Relaxed structures: I4/mmm In(001) on Pm-3m NdZn(100)

5 cells of In(001) on 4 of NdZn(100), with [2-10] along [010]; the film is strained by −1.2% and −1.2% in the plane and +3.0% along its normal. The learned potential PET-MAD placed the film on the substrate, for up to three pairs of terminations. DFT then relaxed up to 6 Å on each side of the interface, with the rest of the substrate held and the rest of the film rigid, and the same atoms of each slab alone.

The interface (25 In, 16 Nd and 16 Zn atoms), relaxed in r2SCAN+rVV10:
57
Lattice="7.3038 0 0 0 7.3038 0 0 0 40.32" pbc="T T F"
Zn 1.834 1.819 7.425
Zn 5.486 1.819 7.425
Zn 1.834 5.471 7.425
Zn 5.486 5.471 7.425
Nd 0.004 3.645 9.168
Nd 3.656 3.645 9.168
Nd 0.004 7.297 9.168
Nd 3.656 7.297 9.168
Zn 1.831 1.824 11.072
Zn 5.483 1.824 11.072
Zn 1.831 5.476 11.072
Zn 5.483 5.476 11.072
Nd 0 0 12.991
Nd 3.652 0 12.991
Nd 0 3.652 12.991
Nd 3.652 3.652 12.991
Zn 1.826 1.826 14.817
Zn 5.478 1.826 14.817
Zn 1.826 5.478 14.817
Zn 5.478 5.478 14.817
Nd 3.65 0.003 16.6
Nd 7.298 3.656 16.604
Nd 0.013 7.3 16.749
Nd 3.662 3.651 16.762
Zn 1.814 1.832 18.482
Zn 5.489 1.786 18.483
Zn 1.829 5.475 18.484
Zn 5.48 5.516 18.485
Nd 3.637 0.002 20.346
Nd 7.296 3.658 20.319
Nd 0.01 0.001 20.535
Nd 3.672 3.643 20.473
In 5.458 1.843 22.578
In 1.854 1.928 22.579
In 1.859 5.366 22.58
In 5.429 5.476 22.581
In 0.083 7.298 24.126
In 3.724 3.637 24.372
In 5.035 1.153 25.698
In 1.241 2.349 25.712
In 6.229 4.927 25.671
In 2.456 6.142 25.68
In 0.132 0.001 28.209
In 3.053 1.462 28.209
In 5.975 2.922 28.209
In 1.592 4.383 28.209
In 4.514 5.844 28.209
In 5.245 0.724 30.596
In 0.862 2.185 30.596
In 3.784 3.646 30.596
In 6.705 5.106 30.596
In 2.323 6.567 30.596
In 3.054 1.46 32.998
In 5.975 2.92 32.998
In 1.593 4.381 32.998
In 4.515 5.842 32.998
In 0.132 7.303 32.998

The slab of Pm-3m NdZn(100) alone (16 Nd and 16 Zn atoms), relaxed in r2SCAN+rVV10:
32
Lattice="7.3038 0 0 0 7.3038 0 0 0 26.88" pbc="T T F"
Zn 1.834 1.819 6.943
Zn 5.486 1.819 6.943
Zn 1.834 5.471 6.943
Zn 5.486 5.471 6.943
Nd 0.004 3.645 8.686
Nd 3.656 3.645 8.686
Nd 0.004 7.297 8.686
Nd 3.656 7.297 8.686
Zn 1.831 1.824 10.59
Zn 5.483 1.824 10.59
Zn 1.831 5.476 10.59
Zn 5.483 5.476 10.59
Nd 0 0 12.509
Nd 3.652 0 12.509
Nd 0 3.652 12.509
Nd 3.652 3.652 12.509
Zn 1.826 1.826 14.335
Zn 5.478 1.826 14.335
Zn 1.826 5.478 14.335
Zn 5.478 5.478 14.335
Nd -0.001 0.001 16.174
Nd 3.651 0.001 16.173
Nd 3.651 3.653 16.173
Nd 7.303 3.653 16.173
Zn 1.825 1.828 18.12
Zn 5.476 1.828 18.12
Zn 1.826 5.479 18.121
Zn 5.476 5.479 18.12
Nd 3.651 0.002 19.77
Nd 7.302 0.002 19.768
Nd 3.65 3.654 19.771
Nd 7.303 3.653 19.77

The strained slab of I4/mmm In(001) alone (25 In atoms), relaxed in r2SCAN+rVV10:
25
Lattice="7.3038 0 0 0 7.3038 0 0 0 23.04" pbc="T T F"
In 0.154 0.047 6.398
In 3.075 1.507 6.398
In 5.997 2.968 6.398
In 1.615 4.429 6.398
In 4.536 5.89 6.398
In 5.267 0.776 8.901
In 0.884 2.237 8.901
In 3.806 3.698 8.901
In 6.727 5.159 8.901
In 2.345 6.619 8.901
In 0.155 0.048 11.519
In 3.076 1.508 11.519
In 5.998 2.969 11.519
In 1.616 4.43 11.519
In 4.537 5.891 11.519
In 5.268 0.771 13.906
In 0.886 2.232 13.906
In 3.807 3.692 13.906
In 6.729 5.153 13.906
In 2.346 6.614 13.906
In 0.156 0.046 16.308
In 3.077 1.506 16.308
In 5.999 2.967 16.308
In 1.616 4.428 16.308
In 4.538 5.889 16.308

The interface (25 In, 16 Nd and 16 Zn atoms), relaxed in r2SCAN+rVV10:
57
Lattice="7.3038 0 0 0 7.3038 0 0 0 38.4" pbc="T T F"
Nd 0.004 3.644 7.031
Nd 3.655 3.644 7.031
Nd 0.004 7.296 7.031
Nd 3.655 7.296 7.031
Zn 1.831 1.821 8.771
Zn 5.483 1.821 8.771
Zn 1.831 5.473 8.771
Zn 5.483 5.473 8.771
Nd 3.651 3.65 10.755
Nd 7.303 3.65 10.755
Nd 3.651 7.302 10.755
Nd 7.303 7.302 10.755
Zn 1.826 1.826 12.629
Zn 5.478 1.826 12.629
Zn 1.826 5.478 12.629
Zn 5.478 5.478 12.629
Nd 0 0 14.455
Nd 3.652 0 14.455
Nd 0 3.652 14.455
Nd 3.652 3.652 14.455
Zn 1.552 2.115 16.494
Zn 5.762 2.108 16.495
Zn 1.543 5.208 16.485
Zn 5.756 5.2 16.486
Nd 3.654 0.005 17.58
Nd 0.001 0.005 18.214
Nd 3.653 3.665 18.214
Nd 0.001 3.663 18.964
Zn 2.276 1.392 19.797
Zn 5.034 1.389 19.798
Zn 2.273 5.94 19.808
Zn 5.029 5.935 19.809
In 0.021 1.462 21.5
In 5.108 3.641 21.506
In 2.2 3.679 21.503
In 7.286 5.858 21.51
In 3.655 0.019 22.092
In 1.438 0.836 24.203
In 4.473 2.227 24.209
In 0 3.663 24.157
In 2.824 5.109 24.201
In 5.86 6.49 24.208
In 3.651 0.029 26.914
In 6.572 1.49 26.914
In 2.19 2.95 26.914
In 5.112 4.411 26.914
In 0.729 5.872 26.914
In 1.46 0.752 29.301
In 4.382 2.213 29.301
In -0.001 3.674 29.301
In 2.921 5.135 29.301
In 5.842 6.595 29.301
In 3.651 0.027 31.702
In 6.573 1.488 31.702
In 2.191 2.948 31.702
In 5.112 4.409 31.702
In 0.73 5.87 31.702

The slab of Pm-3m NdZn(100) alone (16 Nd and 16 Zn atoms), relaxed in r2SCAN+rVV10:
32
Lattice="7.3038 0 0 0 7.3038 0 0 0 25.92" pbc="T T F"
Nd 0.004 3.644 6.502
Nd 3.655 3.644 6.502
Nd 0.004 7.296 6.502
Nd 3.655 7.296 6.502
Zn 1.831 1.821 8.241
Zn 5.483 1.821 8.241
Zn 1.831 5.473 8.241
Zn 5.483 5.473 8.241
Nd 3.651 3.65 10.226
Nd 7.303 3.65 10.226
Nd 3.651 7.302 10.226
Nd 7.303 7.302 10.226
Zn 1.826 1.826 12.099
Zn 5.478 1.826 12.099
Zn 1.826 5.478 12.099
Zn 5.478 5.478 12.099
Nd 0 0 13.925
Nd 3.652 0 13.925
Nd 0 3.652 13.925
Nd 3.652 3.652 13.925
Zn 1.556 2.095 15.945
Zn 5.742 2.095 15.943
Zn 1.556 5.213 15.943
Zn 5.742 5.213 15.94
Nd 3.649 0.003 17.29
Nd 7.299 0.004 17.706
Nd 3.647 3.656 17.706
Nd 7.298 3.656 18.251
Zn 2.243 1.408 19.365
Zn 5.05 1.408 19.367
Zn 2.243 5.904 19.366
Zn 5.05 5.904 19.369
